Relaxed crystal structures

Sb3SeS3 (P-1), relaxed in r2SCAN+D4:
{"group": "P-1", "cell": {"a": 6.286, "b": 7.873, "c": 8.294, "alpha": 88.39, "beta": 88.47, "gamma": 73.59}, "sites": [["Sb", "2i", 0.2286, 0.3043, 0.1427], ["Sb", "2i", 0.2595, 0.3226, 0.6845], ["Sb", "2i", 0.2637, 0.8045, 0.1745], ["Se", "2i", 0.2113, 0.0646, 0.3684], ["S", "2i", 0.183, 0.5899, 0.3682], ["S", "2i", 0.1867, 0.5834, 0.8585], ["S", "2i", 0.2002, 0.108, 0.8947]]}

Hf3SeS (P4/nmm), relaxed in r2SCAN+D4:
{"group": "P4/nmm", "origin": 2, "cell": {"a": 3.515, "c": 16.224}, "sites": [["Se", "2c", 0.25, 0.25, 0.0893], ["Hf", "2c", 0.25, 0.25, 0.8437], ["Hf", "2c", 0.25, 0.25, 0.2666], ["Hf", "2c", 0.25, 0.25, 0.6165], ["S", "2c", 0.25, 0.25, 0.4318]]}

Sc3SeS (P4/nmm), relaxed in r2SCAN+D4:
{"group": "P4/nmm", "origin": 2, "cell": {"a": 3.709, "c": 14.902}, "sites": [["Se", "2c", 0.25, 0.25, 0.0791], ["Sc", "2c", 0.25, 0.25, 0.877], ["Sc", "2c", 0.25, 0.25, 0.2567], ["Sc", "2c", 0.25, 0.25, 0.5958], ["S", "2c", 0.25, 0.25, 0.4229]]}

Zr3SeS (P4/nmm), relaxed in r2SCAN+D4:
{"group": "P4/nmm", "origin": 2, "cell": {"a": 3.593, "c": 16.059}, "sites": [["Se", "2c", 0.25, 0.25, 0.087], ["Zr", "2c", 0.25, 0.25, 0.8503], ["Zr", "2c", 0.25, 0.25, 0.2646], ["Zr", "2c", 0.25, 0.25, 0.614], ["S", "2c", 0.25, 0.25, 0.4305]]}

Hf3SbS (P4/nmm), relaxed in r2SCAN+D4:
{"group": "P4/nmm", "origin": 2, "cell": {"a": 3.626, "c": 15.597}, "sites": [["Sb", "2c", 0.25, 0.25, 0.0712], ["Hf", "2c", 0.25, 0.25, 0.8429], ["Hf", "2c", 0.25, 0.25, 0.2644], ["Hf", "2c", 0.25, 0.25, 0.6133], ["S", "2c", 0.25, 0.25, 0.4327]]}

Hf3TeS (P4/nmm), relaxed in r2SCAN+D4:
{"group": "P4/nmm", "origin": 2, "cell": {"a": 3.598, "c": 16.764}, "sites": [["Te", "2c", 0.25, 0.25, 0.0969], ["Hf", "2c", 0.25, 0.25, 0.8205], ["Hf", "2c", 0.25, 0.25, 0.2793], ["Hf", "2c", 0.25, 0.25, 0.6076], ["S", "2c", 0.25, 0.25, 0.4365]]}

Ta4SeS (P4/nmm), relaxed in r2SCAN+D4:
{"group": "P4/nmm", "origin": 2, "cell": {"a": 3.341, "c": 19.461}, "sites": [["Se", "2c", 0.25, 0.25, 0.0751], ["Ta", "2c", 0.25, 0.25, 0.8614], ["Ta", "2c", 0.25, 0.25, 0.2224], ["Ta", "2c", 0.25, 0.25, 0.6986], ["Ta", "2c", 0.25, 0.25, 0.389], ["S", "2c", 0.25, 0.25, 0.5621]]}

Ta4SbSe2 (I4/mmm), relaxed in r2SCAN+D4:
{"group": "I4/mmm", "cell": {"a": 3.444, "c": 23.111}, "sites": [["Sb", "2a", 0, 0, 0], ["Ta", "4e", 0, 0, 0.4336], ["Ta", "4e", 0, 0, 0.1339], ["Se", "4e", 0, 0, 0.3122]]}

Pa4SeS (P4/nmm), relaxed in r2SCAN+D4:
{"group": "P4/nmm", "origin": 2, "cell": {"a": 3.818, "c": 19.39}, "sites": [["Se", "2c", 0.25, 0.25, 0.058], ["Pa", "2c", 0.25, 0.25, 0.8949], ["Pa", "2c", 0.25, 0.25, 0.2155], ["Pa", "2c", 0.25, 0.25, 0.7045], ["Pa", "2c", 0.25, 0.25, 0.4166], ["S", "2c", 0.25, 0.25, 0.5605]]}

Ta5SeS (P4/nmm), relaxed in r2SCAN+D4:
{"group": "P4/nmm", "origin": 2, "cell": {"a": 3.327, "c": 22.732}, "sites": [["Se", "2c", 0.25, 0.25, 0.063], ["Ta", "2c", 0.25, 0.25, 0.8825], ["Ta", "2c", 0.25, 0.25, 0.1897], ["Ta", "2c", 0.25, 0.25, 0.7395], ["Ta", "2c", 0.25, 0.25, 0.3315], ["Ta", "2c", 0.25, 0.25, 0.5926], ["S", "2c", 0.25, 0.25, 0.4496]]}

Ti3SeS (P4/nmm), relaxed in r2SCAN+D4:
{"group": "P4/nmm", "origin": 2, "cell": {"a": 3.319, "c": 15.991}, "sites": [["Se", "2c", 0.25, 0.25, 0.096], ["Ti", "2c", 0.25, 0.25, 0.8381], ["Ti", "2c", 0.25, 0.25, 0.2619], ["Ti", "2c", 0.25, 0.25, 0.6318], ["S", "2c", 0.25, 0.25, 0.4176]]}

Lu3SeS (P4/nmm), relaxed in r2SCAN+D4:
{"group": "P4/nmm", "origin": 2, "cell": {"a": 3.853, "c": 15.366}, "sites": [["Se", "2c", 0.25, 0.25, 0.0755], ["Lu", "2c", 0.25, 0.25, 0.8812], ["Lu", "2c", 0.25, 0.25, 0.2561], ["Lu", "2c", 0.25, 0.25, 0.5989], ["S", "2c", 0.25, 0.25, 0.4253]]}

Ta4SeS (P4/nmm), relaxed in LDA:
{"group": "P4/nmm", "origin": 2, "cell": {"a": 3.306, "c": 18.702}, "sites": [["Se", "2c", 0.25, 0.25, 0.0702], ["Ta", "2c", 0.25, 0.25, 0.8649], ["Ta", "2c", 0.25, 0.25, 0.2216], ["Ta", "2c", 0.25, 0.25, 0.698], ["Ta", "2c", 0.25, 0.25, 0.3933], ["S", "2c", 0.25, 0.25, 0.5573]]}

Ta5SeS2 (P4/nmm), relaxed in r2SCAN+D4:
{"group": "P4/nmm", "origin": 2, "cell": {"a": 3.334, "c": 25.976}, "sites": [["Se", "2c", 0.25, 0.25, 0.0582], ["Ta", "2c", 0.25, 0.25, 0.8929], ["Ta", "2c", 0.25, 0.25, 0.1672], ["Ta", "2c", 0.25, 0.25, 0.7702], ["S", "2c", 0.25, 0.25, 0.2688], ["S", "2c", 0.25, 0.25, 0.632], ["Ta", "2c", 0.25, 0.25, 0.4054], ["Ta", "2c", 0.25, 0.25, 0.5295]]}

Ta5SeS2 (Pm), relaxed in r2SCAN+D4:
{"group": "Pm", "cell": {"a": 23.223, "b": 3.333, "c": 19.839, "beta": 89.95}, "sites": [["Se", "1a", 0, 0, 0], ["Se", "1a", 0.1436, 0, 0.0003], ["Se", "1a", 0.2871, 0, 0], ["Se", "1a", 0.43, 0, 0.0026], ["Se", "1a", 0.5725, 0, 0.0032], ["Se", "1a", 0.7145, 0, 0.0033], ["Se", "1a", 0.8572, 0, 0.0024], ["Ta", "1b", 0.0718, 0.5, 0.0628], ["Ta", "1b", 0.2152, 0.5, 0.0627], ["Ta", "1b", 0.358, 0.5, 0.0639], ["Ta", "1b", 0.501, 0.5, 0.0655], ["Ta", "1b", 0.6435, 0.5, 0.0659], ["Ta", "1b", 0.786, 0.5, 0.0655], ["Ta", "1b", 0.9289, 0.5, 0.0638], ["Ta", "1a", 0.0004, 0, 0.1459], ["Ta", "1a", 0.1434, 0, 0.1454], ["Ta", "1a", 0.2864, 0, 0.146], ["Ta", "1a", 0.4293, 0, 0.1476], ["Ta", "1a", 0.572, 0, 0.1487], ["Ta", "1a", 0.7148, 0, 0.1486], ["Ta", "1a", 0.8576, 0, 0.1475], ["Ta", "1b", 0.0719, 0.5, 0.226], ["Ta", "1b", 0.2148, 0.5, 0.226], ["Ta", "1b", 0.3575, 0.5, 0.2274], ["Ta", "1b", 0.5004, 0.5, 0.2286], ["Ta", "1b", 0.6434, 0.5, 0.2294], ["Ta", "1b", 0.7863, 0.5, 0.2285], ["Ta", "1b", 0.9293, 0.5, 0.2274], ["Ta", "1a", 0.0004, 0, 0.311], ["Ta", "1a", 0.1433, 0, 0.3102], ["Ta", "1a", 0.2861, 0, 0.311], ["Ta", "1a", 0.4285, 0, 0.3123], ["Ta", "1a", 0.5721, 0, 0.3134], ["Ta", "1a", 0.7145, 0, 0.3134], ["Ta", "1a", 0.8581, 0, 0.3123], ["Ta", "1b", 0.0722, 0.5, 0.3907], ["Ta", "1b", 0.2142, 0.5, 0.3907], ["Ta", "1b", 0.3569, 0.5, 0.3929], ["Ta", "1b", 0.5, 0.5, 0.3925], ["Ta", "1b", 0.6432, 0.5, 0.3949], ["Ta", "1b", 0.7865, 0.5, 0.3924], ["Ta", "1b", 0.9295, 0.5, 0.393], ["Ta", "1a", 0.0023, 0, 0.4756], ["Ta", "1a", 0.1431, 0, 0.4765], ["Ta", "1a", 0.2839, 0, 0.4754], ["Ta", "1a", 0.4293, 0, 0.4766], ["Ta", "1a", 0.5705, 0, 0.4777], ["Ta", "1a", 0.7159, 0, 0.4776], ["Ta", "1a", 0.857, 0, 0.4767], ["Se", "1b", -0.07, 0.5, 0.538], ["S", "1b", 0.2136, 0.5, 0.5267], ["Se", "1b", 0.3561, 0.5, 0.5377], ["S", "1b", 0.4996, 0.5, 0.5282], ["Se", "1b", 0.6432, 0.5, 0.5404], ["S", "1b", 0.7867, 0.5, 0.5281], ["S", "1b", 1.0727, 0.5, 0.5267], ["Ta", "1a", -0.0215, 0, 0.7607], ["Ta", "1b", 0.1011, 0.5, 0.7547], ["Ta", "1a", 0.2264, 0, 0.7567], ["Ta", "1b", 0.3534, 0.5, 0.7638], ["Ta", "1a", 0.4757, 0, 0.772], ["Ta", "1b", 0.6013, 0.5, 0.7765], ["Ta", "1a", 0.7288, 0, 0.7751], ["Ta", "1b", 0.8502, 0.5, 0.7688], ["S", "1b", 0.0163, 0.5, 0.6806], ["S", "1a", 0.1444, 0, 0.6765], ["S", "1b", 0.2722, 0.5, 0.682], ["S", "1a", 0.3973, 0, 0.6878], ["S", "1b", 0.5208, 0.5, 0.6965], ["S", "1a", 0.6437, 0, 0.6991], ["S", "1b", 0.7657, 0.5, 0.6948], ["S", "1a", 0.8906, 0, 0.6891], ["S", "1b", 0.0213, 0.5, 0.8372], ["S", "1a", 0.1431, 0, 0.8323], ["S", "1b", 0.2661, 0.5, 0.8365], ["S", "1a", 0.3896, 0, 0.8445], ["S", "1b", 0.5164, 0.5, 0.8519], ["S", "1a", 0.6446, 0, 0.8533], ["S", "1b", 0.7713, 0.5, 0.8525], ["S", "1a", 0.8978, 0, 0.8424]]}

Ta5SeS2 (P4mm), relaxed in r2SCAN+D4:
{"group": "P4mm", "cell": {"a": 3.334, "c": 26.019}, "sites": [["Se", "1a", 0, 0, 0], ["Ta", "1b", 0.5, 0.5, 0.0485], ["Ta", "1a", 0, 0, 0.109], ["Ta", "1b", 0.5, 0.5, 0.1695], ["Se", "1a", 0, 0, 0.2179], ["S", "1b", 0.5, 0.5, 0.3286], ["Ta", "1a", 0, 0, 0.3683], ["Ta", "1b", 0.5, 0.5, 0.4299], ["Ta", "1a", 0, 0, 0.4921], ["S", "1b", 0.5, 0.5, 0.5314], ["S", "1a", 0, 0, 0.6293], ["Ta", "1b", 0.5, 0.5, 0.6665], ["Ta", "1a", 0, 0, 0.7316], ["Ta", "1b", 0.5, 0.5, 0.7904], ["Ta", "1a", 0, 0, 0.855], ["S", "1b", 0.5, 0.5, 0.8928]]}
